Relaxed surfaces of Ga3Co20B6 (Fm-3m)

Miller indices refer to the conventional cell with roughly a = 10.4 Å. A slab's termination, or an adsorbate's site, needn't be the most stable one. Unless it was free, the lattice is the bulk crystal's, which may come from another functional.

A (111) slab with N added as an adsorbate (12 B, 40 Co, 6 Ga and 1 N atoms, net moment 41.3 μB), relaxed in RPBE with the first 40 atoms held:
59
Lattice="7.4654 0 0 -3.7327 6.4653 0 0 0 25.3138" pbc="T T F"
Co 0 0 5.845
B 1.666 0.962 6.608
B 5.799 0.962 6.608
Ga 0 4.31 6.617
B 3.733 4.542 6.608
Co 3.733 0.703 6.918
Co 2.475 2.881 6.918
Co 4.99 2.881 6.918
Co 0 1.992 7.195
Co -2.008 5.469 7.195
Co 2.008 5.469 7.195
Co 1.774 1.024 8.639
Co 5.691 1.024 8.639
Co 3.733 4.417 8.639
Co -1.269 3.577 8.885
Co 1.269 3.577 8.885
Co 0 5.776 8.885
B 0 1.909 9.26
B -2.08 5.511 9.26
B 2.08 5.511 9.26
Ga 3.733 2.155 9.434
Co 0 0 10.061
Co 2.463 0.044 10.958
Co 5.002 0.044 10.958
Co 1.269 2.111 10.958
Co 6.196 2.111 10.958
Ga 0 4.31 10.958
Co 2.539 4.31 10.958
Co 4.927 4.31 10.958
Co 3.733 2.155 11.856
Ga 0 0 12.482
B 3.733 0.247 12.656
B 2.08 3.109 12.656
B 5.386 3.109 12.656
Co 0 2.844 13.031
Co -1.269 5.043 13.031
Co 1.269 5.043 13.031
Co 1.977 1.141 13.289
Co 5.489 1.141 13.289
Co 3.733 4.183 13.289
Co 1.944 3.188 14.733
Co 3.734 0.058 14.762
Co 5.549 3.202 14.762
Co -2.498 5.753 14.943
Co -0.015 1.42 14.955
Co 2.496 5.769 14.955
B 2.079 1.208 15.336
B 5.351 1.221 15.328
B 3.727 4.061 15.336
Ga 0.109 4.247 16.075
Co 3.691 2.179 16.388
Co -1.212 2.134 16.922
Co -2.355 4.307 16.918
Co -1.175 6.351 16.918
Co 1.279 6.447 16.922
Co 1.288 2.073 17.018
Co 2.582 4.313 17.018
Ga -3.695 6.443 17.496
N 2.702 2.75 17.816

A (111) slab (12 B, 40 Co and 6 Ga atoms, net moment 44.4 μB), relaxed in RPBE with the first 40 atoms held:
58
Lattice="7.4654 0 0 -3.7327 6.4653 0 0 0 25.3138" pbc="T T F"
Co 0 0 5.845
B 1.666 0.962 6.608
B 5.799 0.962 6.608
Ga 0 4.31 6.617
B 3.733 4.542 6.608
Co 3.733 0.703 6.918
Co 2.475 2.881 6.918
Co 4.99 2.881 6.918
Co 0 1.992 7.195
Co -2.008 5.469 7.195
Co 2.008 5.469 7.195
Co 1.774 1.024 8.639
Co 5.691 1.024 8.639
Co 3.733 4.417 8.639
Co -1.269 3.577 8.885
Co 1.269 3.577 8.885
Co 0 5.776 8.885
B 0 1.909 9.26
B -2.08 5.511 9.26
B 2.08 5.511 9.26
Ga 3.733 2.155 9.434
Co 0 0 10.061
Co 2.463 0.044 10.958
Co 5.002 0.044 10.958
Co 1.269 2.111 10.958
Co 6.196 2.111 10.958
Ga 0 4.31 10.958
Co 2.539 4.31 10.958
Co 4.927 4.31 10.958
Co 3.733 2.155 11.856
Ga 0 0 12.482
B 3.733 0.247 12.656
B 2.08 3.109 12.656
B 5.386 3.109 12.656
Co 0 2.844 13.031
Co -1.269 5.043 13.031
Co 1.269 5.043 13.031
Co 1.977 1.141 13.289
Co 5.489 1.141 13.289
Co 3.733 4.183 13.289
Co 3.733 0.02 14.768
Co 1.885 3.222 14.768
Co 5.582 3.222 14.768
Co 0 1.427 14.962
Co -2.497 5.752 14.962
Co 2.498 5.752 14.962
B 2.099 1.211 15.317
B 5.368 1.211 15.317
B 3.733 4.042 15.317
Co 3.733 2.155 16.289
Ga 0.001 4.31 16.283
Co 2.496 0.007 16.941
Co 4.971 0.007 16.941
Co 1.255 2.157 16.941
Co 6.212 2.157 16.941
Co 2.492 4.3 16.941
Co 4.975 4.3 16.941
Ga 0.001 -0.001 17.529

A (111) slab with O added as an adsorbate (12 B, 40 Co, 6 Ga and 1 O atoms, net moment 45.6 μB), relaxed in RPBE with the first 41 atoms held:
59
Lattice="7.4654 0 0 -3.7327 6.4653 0 0 0 25.3138" pbc="T T F"
Ga 0 0 5.312
Ga 0 4.31 5.76
Co 2.496 0.012 5.871
Co 4.97 0.012 5.871
Co 1.258 2.155 5.871
Co 6.207 2.155 5.871
Co 2.495 4.298 5.871
Co 4.97 4.298 5.871
Co 3.733 2.155 6.567
B 2.095 1.21 7.496
B 5.37 1.21 7.496
B 3.733 4.046 7.496
Co 0 1.431 7.851
Co -2.493 5.75 7.851
Co 2.493 5.75 7.851
Co -1.849 3.243 8.044
Co 1.849 3.243 8.044
Co 0 6.445 8.044
Co 1.977 1.141 9.525
Co 5.489 1.141 9.525
Co 3.733 4.183 9.525
Co 0 2.844 9.782
Co -1.269 5.043 9.782
Co 1.269 5.043 9.782
B 3.733 0.247 10.157
B 2.08 3.109 10.157
B 5.386 3.109 10.157
Ga 0 0 10.332
Co 3.733 2.155 10.958
Co 2.463 0.044 11.856
Co 5.002 0.044 11.856
Co 1.269 2.111 11.856
Co 6.196 2.111 11.856
Ga 0 4.31 11.856
Co 2.539 4.31 11.856
Co 4.927 4.31 11.856
Co 0 0 12.753
Ga 3.733 2.155 13.379
B 0 1.909 13.554
B -2.08 5.511 13.554
B 2.08 5.511 13.554
Co -1.271 3.56 13.924
Co 1.284 3.569 13.942
Co 0.014 5.786 13.924
Co 1.768 1.024 14.16
Co 3.73 4.422 14.16
Co 5.682 1.03 14.252
Co -0.004 1.957 15.618
Co -1.989 5.458 15.596
Co 2.036 5.49 15.618
Co 3.719 0.713 15.859
Co 2.457 2.892 15.9
Co 4.975 2.888 15.859
B 1.66 0.909 16.181
Ga 0.008 4.305 16.175
B 3.775 4.573 16.181
B 5.641 1.053 16.688
Co -3.687 6.439 17.054
O 6.088 0.795 17.932

A (111) slab with O added as an adsorbate (12 B, 40 Co, 6 Ga and 1 O atoms, net moment 45.9 μB), relaxed in RPBE with the first 41 atoms held:
59
Lattice="7.4654 0 0 -3.7327 6.4653 0 0 0 25.3138" pbc="T T F"
Ga 0 0 5.312
Ga 0 4.31 5.76
Co 2.496 0.012 5.871
Co 4.97 0.012 5.871
Co 1.258 2.155 5.871
Co 6.207 2.155 5.871
Co 2.495 4.298 5.871
Co 4.97 4.298 5.871
Co 3.733 2.155 6.567
B 2.095 1.21 7.496
B 5.37 1.21 7.496
B 3.733 4.046 7.496
Co 0 1.431 7.851
Co -2.493 5.75 7.851
Co 2.493 5.75 7.851
Co -1.849 3.243 8.044
Co 1.849 3.243 8.044
Co 0 6.445 8.044
Co 1.977 1.141 9.525
Co 5.489 1.141 9.525
Co 3.733 4.183 9.525
Co 0 2.844 9.782
Co -1.269 5.043 9.782
Co 1.269 5.043 9.782
B 3.733 0.247 10.157
B 2.08 3.109 10.157
B 5.386 3.109 10.157
Ga 0 0 10.332
Co 3.733 2.155 10.958
Co 2.463 0.044 11.856
Co 5.002 0.044 11.856
Co 1.269 2.111 11.856
Co 6.196 2.111 11.856
Ga 0 4.31 11.856
Co 2.539 4.31 11.856
Co 4.927 4.31 11.856
Co 0 0 12.753
Ga 3.733 2.155 13.379
B 0 1.909 13.554
B -2.08 5.511 13.554
B 2.08 5.511 13.554
Co -1.281 3.57 13.926
Co 1.289 3.554 13.934
Co -0.01 5.804 13.934
Co 1.788 1.032 14.227
Co 5.683 1.022 14.163
Co 3.727 4.411 14.163
Co -0.002 1.981 15.605
Co 1.969 5.447 15.593
Co -2.018 5.473 15.605
Co 3.828 0.679 15.946
Co 5.055 2.919 15.899
Co 2.502 2.976 15.946
B 5.846 0.957 16.191
Ga -0.032 4.292 16.207
B 3.752 4.584 16.191
B 1.62 0.935 16.465
Co 3.646 6.415 17.023
O 2.574 1.486 17.287

A (111) slab (12 B, 40 Co and 6 Ga atoms, net moment 45 μB), relaxed in RPBE with the first 41 atoms held:
58
Lattice="7.4654 0 0 -3.7327 6.4653 0 0 0 25.3138" pbc="T T F"
Ga 0 0 5.312
Ga 0 4.31 5.76
Co 2.496 0.012 5.871
Co 4.97 0.012 5.871
Co 1.258 2.155 5.871
Co 6.207 2.155 5.871
Co 2.495 4.298 5.871
Co 4.97 4.298 5.871
Co 3.733 2.155 6.567
B 2.095 1.21 7.496
B 5.37 1.21 7.496
B 3.733 4.046 7.496
Co 0 1.431 7.851
Co -2.493 5.75 7.851
Co 2.493 5.75 7.851
Co -1.849 3.243 8.044
Co 1.849 3.243 8.044
Co 0 6.445 8.044
Co 1.977 1.141 9.525
Co 5.489 1.141 9.525
Co 3.733 4.183 9.525
Co 0 2.844 9.782
Co -1.269 5.043 9.782
Co 1.269 5.043 9.782
B 3.733 0.247 10.157
B 2.08 3.109 10.157
B 5.386 3.109 10.157
Ga 0 0 10.332
Co 3.733 2.155 10.958
Co 2.463 0.044 11.856
Co 5.002 0.044 11.856
Co 1.269 2.111 11.856
Co 6.196 2.111 11.856
Ga 0 4.31 11.856
Co 2.539 4.31 11.856
Co 4.927 4.31 11.856
Co 0 0 12.753
Ga 3.733 2.155 13.379
B 0 1.909 13.554
B -2.08 5.511 13.554
B 2.08 5.511 13.554
Co -1.283 3.569 13.93
Co 1.283 3.569 13.93
Co 0 5.792 13.93
Co 1.775 1.025 14.177
Co 5.691 1.025 14.177
Co 3.733 4.416 14.177
Co 0 1.993 15.617
Co -2.006 5.468 15.616
Co 2.007 5.468 15.617
Co 3.733 0.704 15.9
Co 2.476 2.881 15.9
Co 4.99 2.881 15.9
B 1.663 0.959 16.207
B 5.803 0.96 16.208
Ga 0 4.31 16.198
B 3.733 4.545 16.207
Co 0 0 16.971
